Relaxed structures from a DFT study of these cases:
- Si on Ga's site with added H near the interface of amorphous Al2O3 on amorphous InGaZnO4
- Si on Ga's site near the interface of amorphous Al2O3 on amorphous InGaZnO4

They can include metastable forms and reference structures, such as a clean host or a free molecule. Learned potentials proposed many of the starting structures, and made any amorphous part.

A periodic cell (Al52Ga19HIn20O158SiZn20, charge +2), relaxed in r2SCAN:
271
Lattice="11 0 0 0 11 0 0 0 25.6374" pbc="T T T"
O 7.569 9.482 0.233
Ga 8.299 3.763 0.309
O 0.267 9.919 0.256
In 2.582 3.971 0.469
Zn 6.93 0.255 0.643
Zn 3.531 0.551 0.648
O 5.703 7.203 0.671
Ga 5.701 5.313 1.063
O 8.966 5.34 1.109
In 10.94 6.148 1.148
In 3.574 7.514 1.07
In 9.403 9.088 1.056
O 5.859 3.232 1.167
O 1.384 7.721 1.157
O 3.846 5.389 1.33
O 3.086 2.221 1.607
O 9.097 2.67 1.6
Zn 0.004 2.908 1.626
O 3.339 9.828 1.581
O 0.425 0.98 1.747
Zn 1.464 9.651 1.838
O 0.924 4.5 2.188
O 5.849 0.279 2.356
O 8.81 10.592 2.488
Ga 5.822 2.117 2.557
O 9.653 7.569 2.574
O 6.404 5.566 2.857
Zn 8.47 5.821 2.964
Ga 10.374 0.322 3.08
O 4.292 7.721 3.087
Ga 2.873 2.064 3.398
In 4.318 9.899 3.435
Zn 8.855 2.896 3.487
O 0.423 9.758 3.532
O 7.172 2.09 3.821
O 1.035 6.732 3.8
O 4.619 2.708 3.868
Zn 4.981 4.705 3.941
Ga 1.345 4.88 3.967
Ga 10.761 8.03 3.984
O 3.004 0.412 4.142
In 7.391 10.912 4.121
In 6.04 7.312 4.242
O 9.365 4.548 4.275
Zn 2.869 7.145 4.26
O 1.66 3.012 4.353
O 10.107 1.476 4.495
O 6.03 9.383 4.492
O 3.207 5.213 4.563
O 7.937 6.878 4.976
Zn 1.673 10.34 4.986
O 2.919 8.871 5.115
Ga 5.751 2.439 5.471
O 6.178 4.251 5.508
O 8.773 10.038 5.498
Zn 0.131 2.937 5.631
O 0.855 4.864 5.904
O 10.65 8.116 5.85
O 6.656 0.931 5.952
In 8.238 4.945 5.954
O 5.109 6.838 6.112
In 2.818 4.044 6.361
In 9.734 0.587 6.474
O 4.198 2.371 6.587
In 8.541 8.201 6.551
O 0.792 10.73 6.686
Zn 0.205 6.39 6.763
In 3.933 8.351 6.839
O 9.704 2.681 7.025
Zn 2.793 0.987 7.052
O 1.504 2.511 7.157
Ga 0.502 9.033 7.339
O 4.159 10.467 7.255
Zn 5.626 5.407 7.383
O 9.342 6.302 7.388
O 1.715 7.674 7.609
In 6.394 10.85 7.656
O 7.379 4.429 7.804
O 6.995 8.82 7.795
O 3.979 4.544 8.034
O 8.443 0.431 8.148
In 8.068 2.567 8.543
Ga 4.425 2.77 8.577
O 10.13 9.056 8.588
O 6.06 1.878 8.71
In 0.2 3.098 8.742
O 4.199 8.359 8.901
Zn 8.466 5.521 9.045
O 3.352 1.208 9.078
Ga 3.953 10.284 9.138
O 5.978 6.09 9.354
O 10.948 1.155 9.473
Zn 2.287 7.595 9.502
In 6.249 8.135 9.633
O 9.406 3.83 9.672
O 5.721 10.34 9.831
O 2.217 9.809 9.862
Zn 1.665 0.695 10.018
O 1.607 3.979 9.996
In 9.41 10.924 9.971
Ga 10.059 7.934 10.095
O 8.389 7.099 10.235
O 4.474 3.49 10.423
O 0.544 6.924 10.357
Ga 4.742 5.325 10.461
Zn 6.129 1.205 10.588
O 8.07 1.463 10.578
O 3.423 6.724 10.82
H 2.586 9.566 10.798
Ga 2.795 3.116 11.204
O 9.853 9.382 11.287
In 0.95 5.289 11.615
O 2.177 1.471 11.69
In 9.137 2.773 11.774
O 3.391 9.17 11.943
Zn 7.982 6.339 12.036
O 5.704 8.363 12.049
Si 4.265 7.413 12.11
O 5.186 1.164 12.231
O 5.259 5.979 12.182
O 10.909 3.579 12.303
O 8.098 4.535 12.39
O 2.712 4.399 12.499
Zn 4.953 10.292 12.476
O 10.113 0.966 12.755
Ga 0.932 1.246 13.024
Ga 9.841 9.076 13.118
O 8.32 7.873 13.184
O 0.537 8.251 13.443
Ga 2.24 9.064 13.401
Zn 4.239 4.838 13.536
O 3.427 7.294 13.495
O 0.287 5.632 13.615
Ga 5.903 2.01 13.666
O 7.762 2.163 13.669
Ga 6.682 8.393 13.829
O 1.584 10.748 13.896
O 5.835 3.815 13.997
Al 0.015 3.958 14.115
Al 7.709 4.052 14.052
O 6.229 10.153 14.065
O 0.965 2.472 14.34
Al 0.538 6.947 14.682
O 9.517 9.954 14.664
In 9.301 1.086 14.797
O 9.375 3.691 14.86
O 7.477 5.598 15.008
O 3.113 9.182 15.094
O 5.721 7.587 15.248
O 5.303 1.433 15.354
O 4.135 5.675 15.404
Al 3.667 7.475 15.363
O 1.972 6.729 15.622
O 10.18 7.241 15.728
Al 1.985 10.438 15.665
Al 6.169 10.917 15.671
O 3.073 3.4 15.8
Al 5.847 5.677 15.835
O 0.65 4.264 16.01
Al 1.405 2.508 16.081
Al 2.438 5.036 16.087
Al 8.591 6.504 16.126
O 7.804 0.321 16.206
Al 9.831 8.994 16.169
O 2.278 1.006 16.303
O 8.143 8.283 16.331
Al 4.595 2.751 16.402
O 0.51 9.659 16.355
O 10.543 1.857 16.499
Al 9.783 3.536 16.691
O 5.767 4.082 16.761
O 5.506 9.74 16.791
Al 6.5 8.227 16.951
O 8.905 5.106 17.195
O 8.069 2.772 17.27
O 3.932 7.651 17.301
O 6.687 6.392 17.351
Al 7.275 4.277 17.655
O 2.741 10.162 17.674
Al 7.881 1.117 17.786
O 2.486 5.216 17.847
O 4.303 1.945 17.926
Al 4.188 9.297 17.872
O 1.542 2.59 18.045
Al 2.643 1.063 18.145
Al 1.005 9.586 18.066
Al 2.723 6.864 18.368
O 10.316 3.505 18.502
O 10.155 9.09 18.464
O 6.466 0.506 18.646
Al 10.878 1.774 18.623
O 1.365 7.949 18.557
O 9.317 0.787 18.746
Al 1.146 4.295 18.668
O 6.721 8.489 18.722
O 0.875 0.201 18.814
O 0.111 5.742 18.884
Al 9.452 5.043 19.214
Al 7.196 6.778 19.16
O 7.458 4.743 19.345
O 8.937 6.838 19.297
Al 10.69 7.432 19.253
Al 5.115 1.51 19.476
O 4.539 9.335 19.647
Al 9.467 10.273 19.636
Al 6.368 9.959 19.81
O 3.338 0.886 19.88
O 3.448 6.729 19.966
O 0.442 1.913 20.428
O 1.872 4.238 20.356
O 5.938 6.385 20.355
O 5.988 2.799 20.453
O 7.989 10.153 20.508
Al 0.964 0.196 20.704
Al 6.142 4.62 20.801
Al 4.835 7.757 20.763
O 2.061 9.759 20.844
O 5.563 0.349 20.885
O 9.758 4.722 20.942
O 0.098 7.484 20.985
Al 3.748 10.473 20.951
Al 2.938 5.468 21.084
O 10.446 10.339 21.056
Al 1.28 2.988 21.481
O 6.191 8.775 21.471
O 4.373 4.571 21.645
Al 6.6 1.656 21.82
Al 0.042 5.792 21.811
Al 1.652 8.176 21.773
O 3.599 8.242 22.018
Al 7.586 9.612 22.144
O 1.806 6.283 22.165
O 8.265 2.343 22.253
O 7.183 4.856 22.307
Al 8.868 4.195 22.392
O 0.979 0.477 22.517
O 2.68 2.455 22.504
O 0.413 3.969 22.633
O 3.854 10.933 22.759
Al 4.138 3.359 22.914
Al 10.598 10.24 22.858
O 6.985 0.101 23.011
O 9.059 9.082 22.994
O 5.606 2.389 23.127
O 9.783 5.945 23.097
Al 2.45 0.849 23.297
O 0.758 8.863 23.278
O 5.022 6.45 23.621
Al 4.136 7.917 23.644
Al 6.577 5.769 23.708
Al 5.341 10.837 23.736
Al 9.276 7.468 23.767
Al 8.703 1.725 23.873
O 9.996 0.532 24.189
O 9.306 3.548 24.215
O 7.577 7.175 24.197
Al 0.093 3.94 24.329
O 5.349 9.134 24.259
O 4.068 3.489 24.68
O 2.817 8.051 24.776
O 2.127 0.525 24.956
Al 5.715 2.65 25.016
Al 1.037 8.406 25.016
O 6.701 4.622 25.1
O 5.191 0.816 25.231
O 7.5 1.955 25.182
O 0.994 5.155 25.211
O 10.264 7.668 25.239
Al 6.551 8.23 25.201
O 0.582 2.583 25.344
Al 0.429 0.75 25.498

A periodic cell (Al52Ga19HIn20O158SiZn20), relaxed in r2SCAN:
271
Lattice="11 0 0 0 11 0 0 0 25.6374" pbc="T T T"
O 7.584 9.485 0.212
O 0.279 9.913 0.233
Ga 8.31 3.755 0.31
In 2.577 3.947 0.491
Zn 6.947 0.252 0.671
Zn 3.546 0.538 0.658
O 5.72 7.195 0.668
In 9.416 9.085 1.049
Ga 5.698 5.303 1.071
O 8.979 5.326 1.109
In 3.583 7.515 1.068
O 1.393 7.719 1.129
O 5.836 3.221 1.166
In 10.958 6.139 1.171
O 3.843 5.389 1.305
O 3.082 2.196 1.633
O 9.089 2.656 1.599
Zn 10.993 2.882 1.632
O 3.344 9.812 1.578
O 0.407 0.958 1.736
Zn 1.467 9.646 1.835
O 0.938 4.458 2.175
O 5.822 0.277 2.341
O 9.646 7.546 2.533
O 8.796 10.598 2.458
Ga 5.79 2.11 2.562
O 6.391 5.543 2.859
Zn 8.455 5.809 2.969
Ga 10.368 0.299 3.089
O 4.297 7.698 3.076
Ga 2.838 2.02 3.43
Zn 8.854 2.868 3.498
O 0.401 9.724 3.492
In 4.276 9.877 3.47
O 1.041 6.697 3.69
O 7.158 2.085 3.801
O 4.592 2.674 3.886
Zn 4.979 4.689 3.965
Ga 1.324 4.854 3.973
Ga 10.744 7.977 3.968
O 2.908 0.353 4.142
In 7.382 10.921 4.12
Zn 2.867 7.098 4.236
O 9.366 4.53 4.263
In 6.039 7.315 4.263
O 1.621 2.987 4.363
O 10.097 1.46 4.492
O 6.028 9.385 4.454
O 3.193 5.172 4.555
O 7.936 6.86 4.963
Zn 1.595 10.208 5.031
O 2.92 8.819 5.09
Ga 5.715 2.424 5.498
O 6.173 4.231 5.515
O 8.766 10.06 5.473
Zn 0.111 2.944 5.668
O 10.652 8.104 5.773
O 6.644 0.929 5.946
O 0.841 4.896 5.896
In 8.28 4.951 5.967
O 5.052 6.809 6.079
In 2.784 4.041 6.387
In 9.753 0.547 6.502
In 8.657 8.207 6.537
O 4.157 2.339 6.592
O 0.802 10.737 6.719
Zn 0.276 6.513 6.755
In 3.864 8.291 6.865
O 9.708 2.637 7.046
Zn 2.741 0.949 7.088
O 1.487 2.52 7.183
O 4.175 10.423 7.204
Zn 5.628 5.367 7.328
O 9.38 6.282 7.386
O 1.717 7.648 7.627
In 6.39 10.812 7.634
O 7.049 8.79 7.725
O 7.407 4.391 7.787
Ga 0.805 9.277 7.88
O 3.984 4.508 8.03
O 8.44 0.409 8.171
In 8.045 2.531 8.561
Ga 4.418 2.716 8.582
O 6.048 1.837 8.722
O 10.147 9.073 8.697
In 0.205 3.041 8.794
O 4.21 8.328 8.925
Zn 8.491 5.496 9.023
O 3.331 1.161 9.1
Ga 3.911 10.243 9.088
O 5.941 6.098 9.21
O 2.037 9.772 9.244
O 10.949 1.115 9.538
Zn 2.288 7.666 9.597
In 6.283 8.128 9.561
O 9.397 3.797 9.685
O 5.725 10.306 9.735
O 1.603 4.02 9.982
In 9.366 10.936 10.04
Zn 1.636 0.468 10.153
O 8.293 7.043 10.223
Ga 9.945 7.924 10.182
O 4.491 3.493 10.393
Ga 4.731 5.343 10.353
O 0.504 7.013 10.456
Zn 6.084 1.072 10.633
O 8.015 1.479 10.62
O 3.409 6.685 10.842
Ga 2.817 3.141 11.163
O 9.453 9.333 11.347
H 0.848 10.137 11.341
In 0.993 5.315 11.618
O 2.152 1.529 11.66
In 9.108 2.834 11.774
O 3.313 9.057 11.945
O 5.456 6.045 11.967
Zn 7.502 6.289 11.975
Si 4.235 7.513 12.08
O 5.65 8.467 12.096
O 5.12 1.085 12.289
O 10.918 3.606 12.317
O 8.107 4.559 12.428
O 2.768 4.413 12.466
Ga 1.611 9.48 12.56
O 10.065 1.052 12.778
Zn 4.635 10.282 12.846
Ga 0.877 1.405 12.976
Ga 9.588 8.962 13.167
O 8.168 7.732 13.269
O 0.381 8.306 13.342
Zn 4.273 5.024 13.486
O 3.676 7.067 13.511
O 0.409 5.666 13.629
Ga 5.848 2.043 13.655
O 7.712 2.19 13.741
Ga 6.569 8.412 13.836
O 1.587 10.851 13.788
O 5.786 3.859 13.947
Al 0.023 4.021 14.132
Al 7.683 4.061 14.07
O 6.215 10.181 14.13
O 0.986 2.547 14.349
Al 0.612 7.059 14.611
O 9.471 9.942 14.695
In 9.272 1.087 14.801
O 9.386 3.757 14.865
O 3.31 9.272 15.044
O 7.441 5.561 15.081
Al 3.678 7.547 15.302
O 5.744 7.593 15.321
O 5.287 1.462 15.367
O 4.124 5.693 15.505
Al 2.049 10.401 15.462
O 1.993 6.799 15.61
O 10.219 7.258 15.646
Al 6.164 10.954 15.713
O 3.057 3.408 15.838
Al 5.817 5.707 15.911
Al 8.655 6.497 16.046
Al 1.421 2.499 16.081
O 0.648 4.284 16.059
Al 2.452 5.078 16.084
O 7.801 0.369 16.234
Al 9.87 8.985 16.199
O 2.247 0.946 16.266
O 0.596 9.619 16.271
Al 4.591 2.778 16.41
O 8.193 8.229 16.391
O 10.538 1.874 16.491
Al 9.811 3.575 16.685
O 5.771 4.078 16.79
O 5.58 9.762 16.856
Al 6.538 8.219 16.979
O 8.941 5.162 17.21
O 8.093 2.833 17.284
O 3.944 7.68 17.323
O 6.644 6.375 17.435
Al 7.29 4.347 17.649
Al 7.891 1.179 17.797
O 2.792 10.197 17.775
O 4.302 1.939 17.922
O 2.487 5.245 17.851
Al 4.219 9.312 17.864
O 1.556 2.574 18.036
Al 1.067 9.609 17.989
Al 2.657 1.044 18.115
Al 2.737 6.894 18.36
O 10.157 9.11 18.372
O 10.344 3.523 18.504
O 1.37 7.977 18.549
Al 10.892 1.783 18.607
Al 1.153 4.305 18.639
O 6.487 0.555 18.667
O 0.854 0.19 18.797
O 9.323 0.819 18.751
O 6.765 8.501 18.753
O 0.128 5.76 18.89
Al 9.47 5.064 19.213
Al 7.221 6.791 19.186
Al 10.711 7.454 19.238
O 8.962 6.862 19.345
O 7.49 4.757 19.363
Al 5.114 1.532 19.476
Al 9.492 10.284 19.596
O 4.577 9.35 19.659
Al 6.393 9.982 19.803
O 3.338 0.916 19.896
O 3.461 6.744 19.963
O 1.883 4.239 20.34
O 0.457 1.907 20.42
O 5.958 6.398 20.383
O 5.991 2.818 20.457
O 8.019 10.173 20.499
Al 0.988 0.189 20.678
Al 6.163 4.632 20.804
Al 4.856 7.777 20.759
O 2.095 9.763 20.849
O 5.576 0.369 20.89
O 9.782 4.718 20.939
Al 3.77 10.495 20.94
O 0.127 7.497 20.973
O 10.473 10.318 21.026
Al 2.95 5.472 21.066
Al 1.293 2.989 21.465
O 6.214 8.791 21.486
O 4.38 4.578 21.648
Al 6.606 1.671 21.817
Al 0.058 5.8 21.793
Al 1.681 8.178 21.763
O 3.619 8.227 22.022
Al 7.612 9.627 22.132
O 8.275 2.347 22.246
O 1.818 6.277 22.156
O 7.203 4.856 22.314
Al 8.891 4.197 22.39
O 0.993 0.469 22.502
O 2.689 2.454 22.498
O 0.427 3.96 22.631
Al 10.619 10.234 22.835
O 3.872 10.933 22.758
Al 4.141 3.365 22.917
O 7.005 0.111 23.011
O 9.078 9.082 22.981
O 5.616 2.403 23.127
O 9.798 5.951 23.081
Al 2.461 0.845 23.289
O 0.776 8.858 23.266
O 5.04 6.439 23.634
Al 4.155 7.906 23.644
Al 6.595 5.761 23.718
Al 5.359 10.829 23.735
Al 9.29 7.468 23.76
Al 8.704 1.717 23.866
O 10.005 0.53 24.17
O 9.317 3.547 24.208
O 7.594 7.17 24.196
Al 0.106 3.932 24.327
O 5.363 9.127 24.259
O 4.061 3.475 24.684
O 2.831 8.047 24.766
O 2.141 0.527 24.951
Al 5.715 2.642 25.019
Al 1.048 8.396 25.007
O 6.709 4.613 25.107
O 5.2 0.809 25.224
O 7.506 1.953 25.178
O 0.998 5.148 25.213
O 10.275 7.662 25.228
Al 6.566 8.224 25.201
O 0.587 2.572 25.341
Al 0.438 0.741 25.492

A periodic cell (Al52Ga19HIn20O158SiZn20, charge +2), relaxed in r2SCAN:
271
Lattice="11 0 0 0 11 0 0 0 25.6374" pbc="T T T"
O 7.566 9.487 0.214
O 0.262 9.909 0.224
Ga 8.296 3.746 0.306
In 2.57 3.946 0.506
O 5.693 7.185 0.64
Zn 6.949 0.257 0.693
Zn 3.535 0.543 0.671
In 9.4 9.085 1.038
Ga 5.687 5.302 1.065
O 8.977 5.314 1.092
In 3.574 7.519 1.067
O 1.387 7.72 1.13
O 5.835 3.228 1.171
In 10.952 6.136 1.166
O 3.834 5.387 1.331
O 9.073 2.648 1.604
Zn 10.975 2.884 1.621
O 3.32 9.836 1.618
O 0.4 0.959 1.73
O 3.08 2.193 1.66
Zn 1.443 9.648 1.826
O 0.932 4.448 2.175
O 5.815 0.288 2.371
O 8.762 10.609 2.447
O 9.616 7.546 2.519
Ga 5.767 2.123 2.569
O 6.394 5.562 2.851
Zn 8.446 5.807 2.939
Ga 10.337 0.312 3.065
O 4.306 7.713 3.071
Ga 2.829 2.024 3.453
Zn 8.84 2.882 3.496
O 0.364 9.732 3.477
In 4.245 9.896 3.503
O 1.006 6.698 3.672
O 7.135 2.119 3.823
O 4.58 2.702 3.902
Zn 4.966 4.716 3.937
Ga 10.707 7.981 3.95
Ga 1.3 4.865 3.968
In 7.349 10.928 4.111
O 9.389 4.545 4.246
Zn 2.837 7.11 4.166
O 2.905 0.393 4.261
In 6.047 7.334 4.254
O 1.631 3.014 4.393
O 10.096 1.47 4.479
O 5.993 9.4 4.5
O 3.189 5.202 4.56
O 7.939 6.885 4.977
Zn 1.537 10.184 5.017
O 2.877 8.813 5.055
Ga 5.749 2.465 5.474
O 6.182 4.277 5.508
O 8.727 10.069 5.475
Zn 0.116 2.967 5.668
O 10.646 8.137 5.753
O 6.619 0.944 5.945
O 0.839 4.928 5.907
In 8.334 4.99 5.954
O 5.069 6.831 6.089
In 2.783 4.081 6.363
In 9.758 0.55 6.455
In 8.66 8.225 6.548
O 4.179 2.426 6.612
Zn 0.275 6.557 6.733
O 0.817 10.757 6.736
In 3.837 8.297 6.814
Zn 2.743 0.966 6.952
O 9.746 2.632 7.048
O 4.138 10.421 7.149
O 1.525 2.566 7.194
Zn 5.725 5.386 7.247
O 9.397 6.313 7.401
O 1.711 7.682 7.623
In 6.407 10.803 7.606
O 7.452 4.413 7.768
O 7.049 8.789 7.761
Ga 0.825 9.318 7.919
O 8.459 0.415 8.134
O 4.011 4.582 8.073
In 8.091 2.547 8.531
Ga 4.405 2.649 8.56
O 6.082 1.889 8.694
O 10.143 9.061 8.668
In 0.234 3.051 8.798
O 4.124 8.322 8.901
O 3.305 1.151 9.031
Zn 8.506 5.513 9.041
Ga 3.873 10.269 9.014
O 5.985 6.075 9.254
O 1.991 9.773 9.368
O 0.004 1.139 9.599
Zn 2.295 7.589 9.566
In 6.208 8.13 9.551
O 9.428 3.798 9.684
O 5.669 10.367 9.663
Ga 4.482 5.236 9.831
O 1.615 4.073 10.012
In 9.42 10.909 9.963
Zn 1.721 0.539 10.164
Ga 10.016 7.903 10.162
O 8.375 7.037 10.282
O 4.422 3.453 10.374
Zn 6.136 1.137 10.543
O 0.586 6.99 10.45
O 8.082 1.438 10.584
O 3.54 6.543 10.826
Ga 2.767 3.171 11.218
H 3.263 9.193 11.231
O 9.84 9.38 11.321
O 5.453 8.395 11.596
O 2.167 1.538 11.712
In 0.924 5.315 11.669
In 9.16 2.771 11.758
O 3.162 9.88 11.899
Zn 7.65 6.288 12.059
Si 4.524 7.121 12.064
O 5.317 1.04 12.252
O 10.932 3.583 12.336
O 8.145 4.5 12.43
O 5.582 5.963 12.4
Zn 5.139 10.147 12.509
O 2.727 4.428 12.551
O 10.125 0.971 12.796
Ga 0.936 1.284 13.043
Ga 9.861 9.04 13.123
O 8.337 7.829 13.184
O 3.533 7.523 13.291
Ga 2.243 9.153 13.368
Zn 4.343 4.695 13.47
O 0.568 8.27 13.474
Ga 5.974 1.928 13.677
O 7.815 2.12 13.739
O 0.257 5.658 13.666
O 5.879 3.726 14.047
O 1.52 10.783 13.952
Al 0.018 3.974 14.147
Al 7.75 4.011 14.073
O 6.314 10.065 14.154
O 0.983 2.5 14.366
Ga 7.151 8.453 14.394
Al 0.527 6.98 14.724
O 9.455 9.878 14.695
In 9.339 1.042 14.817
O 9.396 3.703 14.908
O 7.485 5.576 15.028
O 3.133 9.208 15.063
O 4.147 5.689 15.285
Al 3.721 7.505 15.266
O 5.715 7.564 15.323
O 5.322 1.397 15.373
O 2.025 6.761 15.556
Al 2.002 10.457 15.667
Al 6.184 10.906 15.735
O 3.106 3.408 15.801
Al 5.841 5.662 15.813
O 10.167 7.253 15.819
O 0.689 4.281 16.035
Al 2.474 5.055 16.042
Al 1.437 2.525 16.091
Al 8.59 6.443 16.167
O 8.022 8.271 16.198
O 7.836 0.276 16.255
O 2.31 1.02 16.312
Al 9.844 9.01 16.259
O 0.526 9.669 16.345
Al 4.614 2.737 16.397
O 10.555 1.841 16.514
Al 9.772 3.5 16.714
O 5.749 4.096 16.772
O 5.509 9.729 16.84
Al 6.392 8.149 17.028
O 8.916 5.07 17.231
O 8.047 2.761 17.286
O 3.978 7.651 17.31
O 6.732 6.35 17.375
Al 7.257 4.274 17.676
O 2.74 10.164 17.663
Al 7.888 1.109 17.815
O 2.514 5.233 17.811
O 4.326 1.943 17.931
Al 4.174 9.303 17.893
Al 1.023 9.591 18.048
Al 2.667 1.073 18.147
O 1.562 2.585 18.052
Al 2.744 6.868 18.36
O 10.105 9.082 18.366
O 10.327 3.482 18.509
O 1.363 7.948 18.526
Al 10.894 1.763 18.638
Al 1.174 4.297 18.634
O 6.472 0.489 18.658
O 6.752 8.454 18.746
O 0.87 0.184 18.815
O 9.327 0.786 18.765
O 0.124 5.726 18.848
Al 9.472 5.016 19.211
Al 7.218 6.741 19.202
Al 10.706 7.405 19.227
O 8.96 6.824 19.281
O 7.465 4.735 19.368
Al 5.124 1.496 19.485
Al 9.469 10.258 19.624
O 4.55 9.322 19.651
Al 6.375 9.941 19.824
O 3.351 0.869 19.873
O 3.448 6.728 19.965
O 1.877 4.238 20.336
O 0.458 1.894 20.434
O 5.934 6.366 20.368
O 5.992 2.785 20.458
O 8 10.139 20.51
Al 0.973 0.176 20.706
Al 6.135 4.6 20.822
Al 4.841 7.744 20.777
O 2.075 9.744 20.828
O 5.567 0.334 20.892
O 9.772 4.71 20.937
O 0.116 7.468 20.952
O 10.464 10.296 21.034
Al 3.759 10.461 20.965
Al 2.941 5.46 21.081
Al 1.288 2.991 21.472
O 6.204 8.763 21.465
O 4.367 4.55 21.645
Al 6.599 1.647 21.834
Al 0.051 5.784 21.812
Al 1.661 8.167 21.766
O 3.606 8.248 22.015
O 8.264 2.336 22.249
O 1.813 6.28 22.16
Al 7.588 9.607 22.152
O 7.186 4.847 22.311
Al 8.872 4.191 22.393
O 0.985 0.443 22.515
O 2.676 2.441 22.495
O 0.431 3.974 22.63
O 3.859 10.929 22.766
Al 4.126 3.348 22.929
Al 10.6 10.219 22.853
O 6.983 0.095 23.012
O 9.062 9.07 22.988
O 5.599 2.383 23.132
O 9.779 5.942 23.078
Al 2.449 0.839 23.303
O 0.758 8.838 23.261
O 5.021 6.439 23.578
Al 4.142 7.91 23.642
Al 6.574 5.759 23.714
Al 9.274 7.456 23.769
Al 5.343 10.834 23.755
Al 8.705 1.722 23.872
O 9.995 0.524 24.171
O 9.313 3.543 24.202
O 7.574 7.167 24.192
O 5.355 9.124 24.249
Al 0.101 3.934 24.33
O 4.048 3.467 24.693
O 2.824 8.054 24.767
O 2.134 0.524 24.963
Al 5.708 2.641 25.026
Al 1.036 8.388 25.006
O 6.689 4.608 25.099
O 5.194 0.808 25.246
O 7.499 1.955 25.179
O 0.997 5.148 25.214
O 10.265 7.654 25.229
Al 6.555 8.227 25.199
O 0.579 2.571 25.337
Al 0.427 0.739 25.491
